Relaxed structures from a DFT study of interstitial H near the interface of pseudomorphic Al0.25Ga0.75N on GaN(0001)

They can include metastable forms and reference structures, such as a clean host or a free molecule. Learned potentials proposed many of the starting structures, and made any amorphous part.

A periodic cell (Al20Ga140HN160, charge +1), relaxed in r2SCAN:
321
Lattice="12.7344 0 0 0 11.0283 0 0 0 25.7721" pbc="T T T"
N 3.178 1.836 0.671
N 6.363 1.838 0.718
N 9.546 1.835 0.669
N 12.729 1.837 0.711
N 1.586 4.591 0.713
N 4.772 4.593 0.718
N 7.955 4.592 0.717
N 11.14 4.59 0.711
N 6.364 7.349 0.674
N 12.731 7.35 0.668
N 3.18 7.352 0.715
N 9.548 7.35 0.718
N 1.59 10.106 0.714
N 4.77 10.106 0.72
N 7.958 10.106 0.719
N 11.139 10.107 0.716
Ga 1.592 0.92 1.343
Ga 4.765 0.92 1.347
Ga 7.961 0.92 1.347
Ga 11.134 0.92 1.345
Ga 3.178 3.668 1.345
Ga 9.548 3.667 1.346
Ga 1.583 6.434 1.343
Ga 4.776 6.435 1.347
Ga 7.951 6.433 1.348
Ga 11.146 6.432 1.344
Ga 6.364 9.181 1.347
Ga 12.732 9.181 1.344
Ga 6.363 3.675 1.357
Ga 12.73 3.673 1.353
Ga 3.179 9.188 1.357
Ga 9.549 9.188 1.357
N 1.591 0.919 3.296
N 4.771 0.919 3.298
N 7.959 0.919 3.298
N 11.139 0.919 3.297
N 3.181 3.673 3.297
N 6.365 3.675 3.305
N 9.549 3.672 3.297
N 12.732 3.674 3.302
N 1.588 6.433 3.295
N 4.775 6.433 3.298
N 7.955 6.433 3.299
N 11.143 6.432 3.296
N 3.182 9.189 3.305
N 6.366 9.187 3.299
N 9.549 9.189 3.304
N 12.733 9.187 3.296
Ga 3.181 1.837 3.939
Ga 6.365 1.836 3.936
Ga 9.549 1.837 3.94
Ga 12.733 1.836 3.935
Ga 1.591 4.595 3.934
Ga 4.773 4.595 3.936
Ga 7.958 4.594 3.936
Ga 11.141 4.594 3.935
Ga 9.55 7.35 3.935
Ga -0.001 7.351 3.938
Ga 3.181 7.35 3.936
Ga 6.365 7.351 3.94
Ga 1.589 10.109 3.935
Ga 4.774 10.109 3.936
Ga 7.957 10.108 3.936
Ga 11.142 10.108 3.935
N 0 1.838 5.889
N 3.184 1.838 5.891
N 6.368 1.837 5.89
N 9.551 1.838 5.892
N 1.592 4.595 5.888
N 4.775 4.595 5.89
N 7.96 4.595 5.89
N 11.143 4.595 5.889
N 0.001 7.352 5.89
N 3.184 7.352 5.889
N 6.367 7.352 5.892
N 9.551 7.352 5.889
N 1.592 10.109 5.889
N 4.776 10.109 5.89
N 7.959 10.109 5.89
N 11.143 10.109 5.889
Ga 1.592 0.918 6.524
Ga 4.776 0.919 6.525
Ga 7.959 0.919 6.526
Ga 11.144 0.919 6.524
Ga 0.001 3.676 6.523
Ga 3.184 3.677 6.524
Ga 6.367 3.676 6.525
Ga 9.552 3.676 6.525
Ga 1.593 6.433 6.524
Ga 4.775 6.433 6.525
Ga 7.96 6.433 6.524
Ga 11.143 6.433 6.523
Ga 0.001 9.19 6.524
Ga 3.184 9.19 6.524
Ga 6.367 9.191 6.525
Ga 9.551 9.19 6.524
N 1.594 0.919 8.479
N 4.778 0.92 8.481
N 7.961 0.92 8.482
N 11.145 0.92 8.48
N 0.003 3.677 8.48
N 3.185 3.677 8.479
N 6.369 3.677 8.483
N 9.553 3.677 8.48
N 1.594 6.434 8.479
N 4.777 6.434 8.48
N 7.961 6.435 8.479
N 11.145 6.435 8.478
N 0.003 9.191 8.479
N 3.186 9.191 8.482
N 6.369 9.192 8.481
N 9.553 9.191 8.482
Ga 0.004 1.838 9.111
Ga 3.186 1.84 9.11
Ga 6.369 1.838 9.114
Ga 9.554 1.839 9.11
Ga 1.595 4.597 9.113
Ga 4.775 4.597 9.112
Ga 7.962 4.598 9.111
Ga 11.145 4.598 9.111
Ga 0.003 7.353 9.11
Ga 3.186 7.352 9.114
Ga 6.369 7.353 9.11
Ga 9.553 7.351 9.111
Ga 1.593 10.111 9.113
Ga 4.778 10.111 9.112
Ga 7.96 10.111 9.114
Ga 11.147 10.11 9.11
N 0.007 1.838 11.069
N 3.188 1.841 11.066
N 6.372 1.838 11.076
N 9.556 1.841 11.069
N 1.599 4.599 11.071
N 4.776 4.599 11.071
N 7.964 4.6 11.069
N 11.147 4.6 11.069
N 0.005 7.354 11.066
N 3.187 7.352 11.072
N 6.37 7.354 11.067
N 9.555 7.35 11.07
N 1.595 10.113 11.072
N 4.781 10.112 11.072
N 7.961 10.113 11.075
N 11.151 10.111 11.069
Ga 1.599 0.922 11.704
Ga 4.775 0.921 11.701
Ga 7.966 0.923 11.702
Ga 11.151 0.92 11.696
Ga 0.005 3.678 11.692
Ga 3.187 3.677 11.705
Ga 6.37 3.682 11.689
Ga 9.556 3.682 11.696
Ga 1.594 6.436 11.705
Ga 4.779 6.437 11.705
Ga 7.961 6.438 11.703
Ga 11.15 6.437 11.703
Ga 0.006 9.189 11.704
Ga 3.187 9.192 11.694
Ga 6.369 9.189 11.701
Ga 9.558 9.19 11.688
N 0.006 3.678 13.644
N 6.37 3.685 13.642
N 3.19 9.194 13.647
N 9.561 9.189 13.641
N 1.63 0.939 13.668
N 4.747 0.939 13.669
N 7.999 0.942 13.68
N 11.126 0.936 13.66
N 3.188 3.643 13.669
N 9.557 3.652 13.66
N 1.566 6.453 13.669
N 4.81 6.455 13.67
N 7.933 6.455 13.668
N 11.18 6.455 13.667
N 0.008 9.156 13.668
N 6.37 9.156 13.668
Al 9.577 1.853 14.231
Ga 0.011 1.841 14.275
Al 3.187 1.842 14.267
Ga 6.361 1.85 14.255
Ga 1.596 4.599 14.28
Ga 4.776 4.601 14.278
Ga 7.963 4.601 14.274
Ga 11.152 4.601 14.274
Al 0.007 7.355 14.267
Ga 3.187 7.356 14.28
Al 6.371 7.353 14.266
Ga 9.558 7.351 14.277
Ga 1.598 10.111 14.28
Ga 4.779 10.111 14.28
Ga 7.967 10.098 14.255
Ga 11.152 10.109 14.274
N 9.595 1.863 16.137
N 3.192 1.842 16.167
N 0.01 1.875 16.237
N 6.378 1.882 16.234
N 1.564 4.579 16.241
N 4.809 4.582 16.241
N 7.931 4.581 16.238
N 11.18 4.582 16.237
N 0.005 7.354 16.165
N 3.188 7.393 16.241
N 6.373 7.357 16.167
N 9.556 7.389 16.239
N 1.63 10.094 16.241
N 4.755 10.098 16.247
N 8.003 10.097 16.233
N 11.118 10.091 16.237
Ga 8.015 0.952 16.643
Ga 1.604 0.922 16.84
Ga 4.769 0.929 16.836
Ga 11.16 0.916 16.831
Al 0.005 3.677 16.835
Ga 3.184 3.675 16.843
Al 6.369 3.689 16.834
Ga 9.558 3.69 16.831
Ga 1.59 6.438 16.842
Ga 4.781 6.442 16.839
Ga 7.959 6.441 16.84
Ga 11.157 6.439 16.838
Ga 0.01 9.182 16.84
Al 3.189 9.193 16.84
Ga 6.373 9.182 16.835
Al 9.564 9.187 16.833
H 7.083 0.411 18.392
N 6.355 3.707 18.732
N 12.727 3.667 18.728
N 3.191 9.198 18.735
N 9.574 9.166 18.731
N 1.615 0.935 18.8
N 4.752 0.947 18.807
N 7.903 0.888 18.78
N 11.081 0.926 18.791
N 3.18 3.638 18.803
N 9.527 3.617 18.791
N 11.18 6.434 18.799
N 1.56 6.45 18.801
N 4.803 6.465 18.799
N 7.927 6.455 18.802
N 0.004 9.146 18.8
N 6.382 9.163 18.807
Al 3.165 1.839 19.408
Al 9.552 1.837 19.393
Ga 12.724 1.84 19.406
Ga 1.578 4.59 19.409
Ga 4.756 4.62 19.414
Ga 7.95 4.604 19.415
Ga 11.145 4.576 19.406
Al 0.002 7.344 19.408
Al 6.362 7.346 19.41
Ga 9.567 7.328 19.414
Ga 3.177 7.364 19.411
Ga 1.598 10.103 19.411
Ga 4.766 10.105 19.426
Ga 11.152 10.095 19.414
Ga 6.259 1.962 19.497
Ga 8.016 9.957 19.497
N 3.176 1.835 21.295
N 9.52 1.82 21.266
N 12.729 7.346 21.295
N 6.364 7.351 21.296
N 6.352 1.885 21.402
N 12.719 1.869 21.359
N 1.55 4.571 21.364
N 4.801 4.577 21.368
N 7.917 4.574 21.367
N 11.163 4.563 21.36
N 3.179 7.39 21.366
N 9.55 7.384 21.368
N 1.621 10.087 21.365
N 4.741 10.09 21.375
N 7.995 10.074 21.403
N 11.105 10.083 21.366
Ga 1.586 0.919 21.976
Ga 4.745 0.917 21.998
Ga 7.954 0.917 21.991
Ga 11.124 0.915 21.971
Ga 3.174 3.667 21.978
Al 6.357 3.695 22.002
Ga 9.539 3.66 21.972
Al 12.726 3.669 21.973
Ga 1.58 6.432 21.976
Ga 4.774 6.438 21.981
Ga 7.949 6.436 21.982
Ga 11.148 6.426 21.978
Ga 0 9.175 21.978
Al 3.176 9.187 21.98
Ga 6.351 9.169 21.999
Al 9.565 9.174 22.002
N 1.619 0.937 23.927
N 4.733 0.936 23.94
N 7.986 0.935 23.931
N 11.097 0.936 23.921
N 3.178 3.633 23.929
N 9.543 3.627 23.922
N 6.361 3.678 23.88
N 12.728 3.671 23.861
N 1.553 6.45 23.928
N 11.173 6.446 23.928
N 4.806 6.452 23.931
N 7.92 6.45 23.932
N 6.361 9.146 23.941
N 12.73 9.146 23.928
N 3.179 9.188 23.868
N 9.55 9.184 23.88
Ga 6.359 1.842 24.546
Al 9.545 1.834 24.549
Ga 12.727 1.84 24.535
Ga 1.581 4.59 24.537
Ga 4.769 4.593 24.545
Ga 7.953 4.591 24.544
Ga 11.141 4.586 24.536
Ga 9.549 7.348 24.545
Al 12.73 7.348 24.546
Ga 3.178 7.354 24.54
Ga 1.591 10.104 24.539
Ga 4.763 10.103 24.548
Ga 7.96 10.101 24.547
Ga 11.138 10.105 24.542
Al 3.174 1.837 24.55
Al 6.363 7.346 24.554

A periodic cell (Al20Ga140HN160, charge -1), relaxed in r2SCAN:
321
Lattice="12.7344 0 0 0 11.0283 0 0 0 25.7721" pbc="T T T"
N 0.002 1.837 0.715
N 3.185 1.836 0.668
N 6.37 1.837 0.713
N 9.553 1.835 0.67
N 1.592 4.592 0.714
N 4.779 4.592 0.713
N 7.96 4.592 0.714
N 11.146 4.593 0.716
N 6.369 7.35 0.671
N 0.001 7.35 0.67
N 3.185 7.351 0.716
N 9.553 7.352 0.715
N 1.595 10.106 0.715
N 4.776 10.105 0.714
N 7.963 10.106 0.715
N 11.143 10.106 0.714
Ga 1.599 0.92 1.336
Ga 4.772 0.919 1.334
Ga 7.966 0.92 1.336
Ga 11.14 0.919 1.337
Ga 0.002 3.674 1.348
Ga 3.186 3.668 1.334
Ga 6.369 3.674 1.346
Ga 9.553 3.668 1.336
Ga 1.588 6.434 1.336
Ga 4.782 6.433 1.336
Ga 7.956 6.434 1.336
Ga 11.149 6.434 1.337
Ga 0.002 9.182 1.337
Ga 3.186 9.188 1.348
Ga 6.369 9.182 1.336
Ga 9.553 9.188 1.349
N 1.595 0.918 3.292
N 4.775 0.918 3.291
N 7.963 0.918 3.292
N 11.143 0.917 3.293
N 0.002 3.674 3.3
N 3.185 3.672 3.292
N 6.369 3.674 3.299
N 9.553 3.671 3.293
N 1.591 6.432 3.293
N 4.779 6.432 3.293
N 7.96 6.432 3.293
N 11.146 6.432 3.293
N 0.002 9.185 3.293
N 3.185 9.188 3.3
N 6.369 9.186 3.292
N 9.553 9.188 3.301
Ga 0.002 1.835 3.93
Ga 3.186 1.836 3.932
Ga 6.369 1.835 3.928
Ga 9.553 1.836 3.933
Ga 1.595 4.593 3.929
Ga 4.777 4.593 3.929
Ga 7.962 4.593 3.929
Ga 11.144 4.593 3.93
Ga 0.002 7.35 3.934
Ga 3.185 7.349 3.929
Ga 6.369 7.35 3.933
Ga 9.553 7.349 3.931
Ga 1.593 10.107 3.93
Ga 4.778 10.107 3.928
Ga 7.96 10.107 3.93
Ga 11.145 10.107 3.931
N 0.002 1.836 5.884
N 3.185 1.836 5.884
N 6.37 1.835 5.882
N 9.553 1.836 5.885
N 1.593 4.593 5.883
N 4.777 4.593 5.883
N 7.962 4.593 5.883
N 11.144 4.594 5.884
N 0.001 7.349 5.886
N 3.185 7.349 5.883
N 6.37 7.35 5.885
N 9.554 7.349 5.885
N 1.593 10.107 5.883
N 4.778 10.107 5.881
N 7.962 10.107 5.883
N 11.145 10.107 5.884
Ga 1.593 0.916 6.522
Ga 4.778 0.916 6.521
Ga 7.961 0.916 6.522
Ga 11.145 0.916 6.523
Ga 0.001 3.674 6.523
Ga 3.185 3.675 6.522
Ga 6.369 3.674 6.521
Ga 9.553 3.675 6.523
Ga 1.594 6.431 6.523
Ga 4.777 6.431 6.523
Ga 7.962 6.431 6.523
Ga 11.144 6.43 6.526
Ga 0.002 9.188 6.525
Ga 3.185 9.188 6.521
Ga 6.369 9.188 6.521
Ga 9.553 9.187 6.524
N 1.592 0.916 8.473
N 4.777 0.916 8.47
N 7.963 0.916 8.473
N 11.145 0.915 8.473
N 0.001 3.675 8.476
N 3.184 3.675 8.471
N 6.37 3.675 8.474
N 9.553 3.675 8.473
N 1.593 6.431 8.473
N 4.777 6.433 8.473
N 7.962 6.431 8.473
N 11.144 6.429 8.478
N 0.001 9.186 8.475
N 3.185 9.188 8.473
N 6.369 9.188 8.47
N 9.554 9.186 8.477
Ga 0.001 1.836 9.116
Ga 3.185 1.836 9.11
Ga 6.37 1.834 9.112
Ga 9.555 1.837 9.113
Ga 1.593 4.594 9.116
Ga 4.776 4.595 9.113
Ga 7.963 4.594 9.116
Ga 11.143 4.592 9.122
Ga 0.002 7.348 9.119
Ga 9.552 7.347 9.121
Ga 3.184 7.35 9.116
Ga 6.371 7.351 9.114
Ga 1.592 10.106 9.115
Ga 4.779 10.107 9.114
Ga 7.96 10.105 9.115
Ga 11.146 10.107 9.119
N 3.184 1.835 11.054
N 6.372 1.832 11.059
N 9.557 1.839 11.059
N 12.733 1.836 11.064
N 1.593 4.596 11.065
N 4.774 4.599 11.06
N 7.965 4.595 11.065
N 11.141 4.592 11.074
N 0.002 7.347 11.067
N 9.552 7.343 11.073
N 3.181 7.352 11.065
N 6.374 7.354 11.059
N 1.59 10.104 11.064
N 4.78 10.107 11.062
N 7.961 10.103 11.063
N 11.147 10.107 11.07
Ga 1.59 0.915 11.701
Ga 4.776 0.917 11.705
Ga 7.969 0.914 11.701
Ga 11.143 0.917 11.714
Ga 0.004 3.675 11.71
Ga 3.184 3.673 11.706
Ga 6.369 3.675 11.694
Ga 9.549 3.673 11.721
Ga 1.594 6.429 11.72
Ga 4.779 6.441 11.703
Ga 7.957 6.428 11.721
Ga 11.146 6.429 11.72
Ga 0.003 9.183 11.716
Ga 3.187 9.191 11.706
Ga 6.368 9.189 11.717
Ga 9.552 9.184 11.705
N 1.611 0.928 13.645
N 4.746 0.938 13.649
N 8.011 0.924 13.643
N 6.364 3.673 13.626
N 4.808 6.474 13.645
N 3.187 9.198 13.647
N 9.555 9.179 13.647
N 11.116 0.93 13.668
N 3.185 3.639 13.65
N 9.546 3.638 13.677
N 0.005 3.675 13.652
N 1.566 6.445 13.675
N 7.925 6.443 13.677
N 11.175 6.444 13.674
N 0.002 9.145 13.671
N 6.368 9.163 13.67
Ga 0.004 1.835 14.292
Al 3.174 1.83 14.252
Ga 6.384 1.828 14.261
Al 9.555 1.833 14.277
Ga 1.607 4.584 14.316
Ga 4.776 4.614 14.262
Ga 7.938 4.58 14.321
Ga 11.143 4.586 14.3
Al 0.004 7.342 14.283
Ga 9.549 7.341 14.298
Ga 3.187 7.36 14.293
Al 6.367 7.36 14.279
Ga 1.593 10.109 14.291
Ga 4.777 10.127 14.314
Ga 7.965 10.107 14.29
Ga 11.144 10.102 14.293
N 3.12 1.8 16.109
N 6.45 1.821 16.172
N 9.571 1.832 16.168
N 12.726 1.87 16.245
N 4.802 4.676 16.174
N 0.002 7.338 16.175
N 3.176 7.413 16.245
N 6.376 7.377 16.17
N 1.612 10.083 16.245
N 8.008 10.075 16.243
N 11.114 10.08 16.247
N 7.879 4.546 16.27
N 1.587 4.559 16.263
N 11.17 4.566 16.253
N 9.549 7.368 16.251
N 4.746 10.127 16.262
Ga 1.59 0.917 16.84
Ga 7.99 0.908 16.836
Al 0.015 3.673 16.848
Ga 1.6 6.418 16.85
Ga 4.782 6.468 16.835
Al 3.191 9.213 16.849
Al 9.553 9.172 16.847
Ga 11.141 0.918 16.851
Ga 4.777 1.042 16.88
Ga 3.291 3.615 16.88
Al 6.231 3.596 16.891
Ga 9.524 3.665 16.851
Ga 7.934 6.411 16.851
Ga 11.15 6.423 16.852
Ga 0.003 9.169 16.851
Ga 6.361 9.207 16.85
H 4.797 2.768 17.49
N 12.73 3.674 18.744
N 3.182 9.182 18.745
N 9.555 9.189 18.741
N 1.629 0.938 18.808
N 7.995 0.936 18.805
N 11.113 0.936 18.812
N 9.559 3.635 18.814
N 6.409 3.697 18.801
N 4.811 6.45 18.805
N 1.554 6.456 18.812
N 7.935 6.455 18.814
N 11.178 6.45 18.813
N 6.374 9.143 18.813
N 0.001 9.152 18.811
N 4.745 0.892 18.864
N 3.147 3.658 18.864
Ga 0.006 1.844 19.409
Al 3.193 1.84 19.418
Ga 6.362 1.846 19.416
Al 9.551 1.837 19.408
Ga 1.573 4.599 19.423
Ga 4.782 4.582 19.415
Ga 7.973 4.599 19.426
Ga 11.15 4.587 19.41
Al 6.371 7.345 19.408
Al 0.002 7.353 19.41
Ga 3.185 7.351 19.407
Ga 9.553 7.359 19.409
Ga 1.603 10.107 19.409
Ga 4.774 10.085 19.424
Ga 7.964 10.106 19.407
Ga 11.139 10.106 19.409
N 3.184 1.835 21.314
N 9.553 1.836 21.304
N 6.371 7.347 21.304
N 0 7.353 21.304
N 0.002 1.875 21.374
N 6.372 1.872 21.385
N 1.55 4.58 21.391
N 4.81 4.577 21.385
N 7.94 4.58 21.393
N 11.177 4.575 21.375
N 3.184 7.386 21.374
N 9.555 7.391 21.374
N 1.627 10.088 21.374
N 4.745 10.075 21.391
N 7.995 10.088 21.373
N 11.112 10.089 21.373
Ga 1.6 0.92 21.973
Ga 4.772 0.915 21.968
Ga 7.968 0.92 21.973
Ga 11.139 0.922 21.97
Al -0.001 3.675 21.979
Ga 3.182 3.67 21.969
Al 6.373 3.676 21.971
Ga 9.556 3.666 21.977
Ga 1.585 6.437 21.976
Ga 4.784 6.435 21.973
Ga 7.957 6.437 21.977
Ga 11.151 6.435 21.971
Ga 0.002 9.182 21.971
Al 3.184 9.184 21.977
Ga 6.372 9.176 21.975
Al 9.553 9.189 21.973
N 1.627 0.936 23.935
N 4.742 0.935 23.934
N 7.998 0.936 23.935
N 11.11 0.936 23.932
N 3.184 3.634 23.934
N 9.555 3.632 23.938
N -0.001 3.672 23.875
N 6.37 3.674 23.871
N 1.558 6.453 23.937
N 4.812 6.453 23.936
N 7.927 6.453 23.938
N 11.18 6.451 23.933
N 0.001 9.148 23.933
N 6.372 9.146 23.937
N 3.183 9.187 23.874
N 9.553 9.188 23.869
Ga 0.001 1.839 24.532
Al 3.186 1.836 24.538
Ga 6.369 1.84 24.528
Al 9.553 1.835 24.542
Ga 1.59 4.591 24.53
Ga 4.781 4.59 24.528
Ga 7.958 4.591 24.53
Ga 11.148 4.591 24.534
Al 0.001 7.351 24.541
Ga 3.185 7.354 24.533
Al 6.37 7.35 24.543
Ga 9.554 7.355 24.532
Ga 1.596 10.105 24.532
Ga 4.774 10.104 24.529
Ga 7.966 10.105 24.532
Ga 11.141 10.105 24.53

A periodic cell (Al20Ga140HN160, charge -1), relaxed in r2SCAN:
321
Lattice="12.7344 0 0 0 11.0283 0 0 0 25.7721" pbc="T T T"
N 3.181 1.835 0.67
N 6.363 1.838 0.715
N 9.547 1.836 0.668
N 12.732 1.838 0.713
N 1.587 4.592 0.714
N 4.774 4.593 0.716
N 7.953 4.592 0.714
N 11.141 4.592 0.713
N 12.731 7.35 0.671
N 3.181 7.353 0.715
N 6.363 7.351 0.669
N 9.547 7.352 0.716
N 1.591 10.106 0.715
N 4.771 10.106 0.713
N 7.957 10.106 0.715
N 11.138 10.105 0.713
Ga 1.593 0.92 1.335
Ga 4.767 0.919 1.337
Ga 7.961 0.92 1.335
Ga 11.134 0.92 1.333
Ga 3.18 3.668 1.336
Ga 6.364 3.674 1.348
Ga 9.547 3.668 1.334
Ga 12.731 3.674 1.346
Ga 1.584 6.434 1.336
Ga 4.777 6.434 1.337
Ga 7.95 6.434 1.336
Ga 11.144 6.433 1.336
Ga 3.18 9.188 1.348
Ga 6.364 9.182 1.336
Ga 9.547 9.188 1.347
Ga 12.731 9.182 1.335
N 1.59 0.918 3.292
N 4.77 0.917 3.293
N 7.957 0.918 3.292
N 11.137 0.918 3.291
N 3.18 3.672 3.292
N 6.364 3.674 3.3
N 9.547 3.672 3.291
N 12.731 3.674 3.299
N 1.587 6.432 3.292
N 4.774 6.432 3.293
N 7.953 6.432 3.292
N 11.141 6.432 3.292
N 3.18 9.188 3.3
N 6.363 9.186 3.293
N 9.547 9.188 3.3
N 12.731 9.186 3.292
Ga 3.18 1.836 3.933
Ga 6.364 1.835 3.929
Ga 9.547 1.836 3.932
Ga 12.731 1.835 3.928
Ga 1.589 4.593 3.929
Ga 4.771 4.594 3.93
Ga 7.956 4.593 3.929
Ga 11.138 4.593 3.928
Ga 3.18 7.349 3.93
Ga 6.364 7.35 3.934
Ga 9.547 7.349 3.929
Ga 12.731 7.35 3.932
Ga 1.588 10.107 3.929
Ga 4.773 10.107 3.93
Ga 7.954 10.107 3.929
Ga 11.14 10.108 3.928
N 3.181 1.836 5.885
N 6.364 1.836 5.883
N 9.547 1.836 5.884
N 12.732 1.835 5.882
N 1.589 4.593 5.883
N 4.772 4.594 5.883
N 7.955 4.593 5.883
N 11.139 4.594 5.882
N 3.181 7.349 5.884
N 6.363 7.35 5.886
N 9.547 7.35 5.882
N 12.731 7.35 5.884
N 1.589 10.107 5.883
N 4.772 10.107 5.884
N 7.954 10.107 5.883
N 11.14 10.107 5.881
Ga 1.589 0.916 6.522
Ga 4.772 0.916 6.523
Ga 7.955 0.916 6.522
Ga 11.139 0.917 6.52
Ga 3.181 3.675 6.523
Ga 6.363 3.674 6.523
Ga 9.547 3.675 6.521
Ga 12.731 3.674 6.521
Ga 1.589 6.431 6.523
Ga 4.771 6.43 6.526
Ga 7.955 6.431 6.523
Ga 11.139 6.432 6.522
Ga 3.181 9.187 6.524
Ga 6.363 9.188 6.524
Ga 9.547 9.188 6.521
Ga 12.731 9.188 6.521
N 1.59 0.916 8.472
N 4.772 0.915 8.473
N 7.954 0.916 8.472
N 11.139 0.916 8.47
N 3.181 3.675 8.473
N 6.362 3.675 8.475
N 9.546 3.675 8.471
N 12.731 3.675 8.473
N 1.589 6.431 8.473
N 4.771 6.43 8.477
N 7.954 6.431 8.473
N 11.139 6.434 8.473
N 3.181 9.186 8.477
N 6.363 9.186 8.475
N 9.547 9.189 8.472
N 12.731 9.189 8.47
Ga 3.182 1.837 9.113
Ga 6.362 1.836 9.115
Ga 9.547 1.836 9.109
Ga 12.732 1.834 9.112
Ga 1.59 4.594 9.116
Ga 4.771 4.593 9.122
Ga 7.955 4.594 9.116
Ga 11.138 4.595 9.113
Ga 3.18 7.347 9.121
Ga 6.364 7.349 9.118
Ga 9.545 7.351 9.116
Ga 12.733 7.352 9.113
Ga 1.588 10.106 9.114
Ga 4.773 10.107 9.118
Ga 7.954 10.106 9.115
Ga 11.14 10.107 9.113
N 0 1.832 11.059
N 3.185 1.839 11.058
N 6.361 1.836 11.064
N 9.545 1.835 11.054
N 1.592 4.595 11.064
N 4.769 4.593 11.073
N 7.955 4.596 11.065
N 11.136 4.599 11.06
N 3.18 7.344 11.072
N 6.363 7.347 11.067
N 0.002 7.354 11.059
N 9.542 7.352 11.064
N 1.588 10.103 11.063
N 4.774 10.107 11.07
N 7.952 10.104 11.063
N 11.142 10.107 11.061
Ga 1.597 0.914 11.7
Ga 4.771 0.918 11.713
Ga 7.952 0.915 11.701
Ga 11.138 0.917 11.704
Ga 3.176 3.673 11.721
Ga 6.365 3.675 11.709
Ga 9.546 3.674 11.705
Ga 12.731 3.675 11.694
Ga 1.584 6.428 11.721
Ga 4.773 6.429 11.719
Ga 7.955 6.43 11.72
Ga 11.14 6.441 11.702
Ga 3.18 9.185 11.705
Ga 6.364 9.184 11.716
Ga 9.549 9.192 11.706
Ga 12.729 9.19 11.716
N 1.639 0.925 13.643
N 7.973 0.928 13.645
N 11.108 0.938 13.648
N 9.547 3.639 13.65
N 12.726 3.673 13.626
N 11.17 6.475 13.644
N 3.182 9.179 13.647
N 9.549 9.198 13.647
N 4.743 0.93 13.668
N 3.173 3.638 13.676
N 6.366 3.675 13.652
N 1.552 6.443 13.676
N 4.803 6.444 13.674
N 7.928 6.445 13.674
N 6.363 9.146 13.671
N 12.729 9.163 13.67
Ga 0.012 1.827 14.261
Al 3.183 1.833 14.276
Ga 6.365 1.835 14.291
Al 9.536 1.831 14.252
Ga 1.565 4.58 14.32
Ga 4.77 4.587 14.3
Ga 7.969 4.585 14.315
Ga 11.138 4.614 14.262
Ga 3.176 7.341 14.297
Al 6.366 7.343 14.283
Ga 9.549 7.36 14.293
Al 12.729 7.36 14.279
Ga 1.592 10.107 14.29
Ga 4.772 10.102 14.292
Ga 7.955 10.109 14.291
Ga 11.139 10.127 14.314
N 9.482 1.801 16.109
N 0.078 1.821 16.172
N 3.198 1.833 16.167
N 6.354 1.87 16.245
N 11.164 4.676 16.173
N 6.364 7.338 16.174
N 0.003 7.377 16.17
N 9.538 7.413 16.245
N 1.635 10.075 16.243
N 4.741 10.08 16.247
N 7.974 10.083 16.245
N 1.507 4.546 16.27
N 4.797 4.566 16.252
N 7.949 4.56 16.263
N 3.176 7.368 16.251
N 11.108 10.127 16.262
Ga 1.617 0.907 16.835
Ga 7.952 0.917 16.839
Al 6.377 3.673 16.848
Ga 7.962 6.418 16.85
Ga 11.144 6.468 16.835
Al 3.181 9.173 16.846
Al 9.553 9.213 16.848
Ga 12.723 9.207 16.85
Ga 4.768 0.918 16.851
Ga 11.139 1.043 16.88
Ga 9.652 3.615 16.88
Al 12.592 3.596 16.891
Ga 3.151 3.665 16.851
Ga 1.562 6.411 16.851
Ga 4.777 6.423 16.852
Ga 6.365 9.17 16.85
H 11.159 2.768 17.49
N 6.358 3.675 18.743
N 3.183 9.189 18.741
N 9.544 9.182 18.744
N 1.622 0.936 18.805
N 4.74 0.936 18.811
N 7.991 0.938 18.807
N 3.187 3.635 18.813
N 0.037 3.697 18.801
N 1.562 6.455 18.814
N 4.806 6.45 18.813
N 7.916 6.456 18.812
N 11.172 6.45 18.805
N 0.002 9.143 18.813
N 6.363 9.152 18.811
N 11.107 0.892 18.864
N 9.509 3.659 18.863
Al 3.178 1.837 19.408
Ga 6.368 1.844 19.409
Al 9.555 1.84 19.417
Ga 12.723 1.846 19.416
Ga 1.601 4.599 19.426
Ga 4.777 4.587 19.409
Ga 7.935 4.6 19.423
Ga 11.144 4.582 19.415
Al -0.001 7.345 19.407
Ga 3.18 7.359 19.409
Al 6.363 7.353 19.41
Ga 9.547 7.351 19.407
Ga 1.592 10.106 19.407
Ga 4.767 10.106 19.409
Ga 7.965 10.107 19.409
Ga 11.136 10.085 19.423
N 3.181 1.836 21.303
N 9.546 1.835 21.314
N -0.001 7.347 21.304
N 6.362 7.353 21.304
N 0 1.872 21.384
N 6.364 1.875 21.374
N 1.567 4.58 21.392
N 4.805 4.575 21.375
N 7.912 4.58 21.39
N 11.172 4.577 21.384
N 3.182 7.391 21.374
N 9.546 7.386 21.374
N 1.623 10.088 21.373
N 4.739 10.09 21.372
N 7.989 10.088 21.374
N 11.107 10.075 21.391
Ga 1.595 0.92 21.972
Ga 4.766 0.922 21.97
Ga 7.962 0.921 21.973
Ga 11.134 0.915 21.968
Al 0 3.676 21.971
Ga 3.183 3.667 21.977
Al 6.361 3.675 21.978
Ga 9.544 3.67 21.968
Ga 1.585 6.437 21.977
Ga 4.778 6.435 21.971
Ga 7.947 6.437 21.976
Ga 11.145 6.435 21.973
Ga -0.001 9.177 21.974
Al 3.181 9.19 21.972
Ga 6.364 9.183 21.971
Al 9.546 9.184 21.977
N 1.625 0.936 23.935
N 4.737 0.937 23.932
N 7.989 0.936 23.935
N 11.104 0.936 23.934
N 3.182 3.632 23.938
N 9.546 3.634 23.934
N 6.361 3.672 23.874
N 12.732 3.675 23.871
N 1.555 6.454 23.938
N 4.807 6.451 23.933
N 7.92 6.453 23.937
N 11.174 6.453 23.935
N -0.001 9.147 23.936
N 6.363 9.148 23.932
N 3.181 9.188 23.869
N 9.545 9.187 23.873
Al 3.181 1.835 24.541
Ga 6.363 1.839 24.532
Al 9.548 1.836 24.538
Ga 12.731 1.84 24.527
Ga 1.585 4.591 24.529
Ga 4.776 4.591 24.533
Ga 7.952 4.591 24.529
Ga 11.143 4.591 24.527
Ga 3.181 7.355 24.531
Al 6.363 7.351 24.541
Ga 9.547 7.354 24.533
Al 12.731 7.35 24.543
Ga 1.593 10.105 24.531
Ga 4.769 10.105 24.53
Ga 7.958 10.105 24.531
Ga 11.136 10.104 24.528
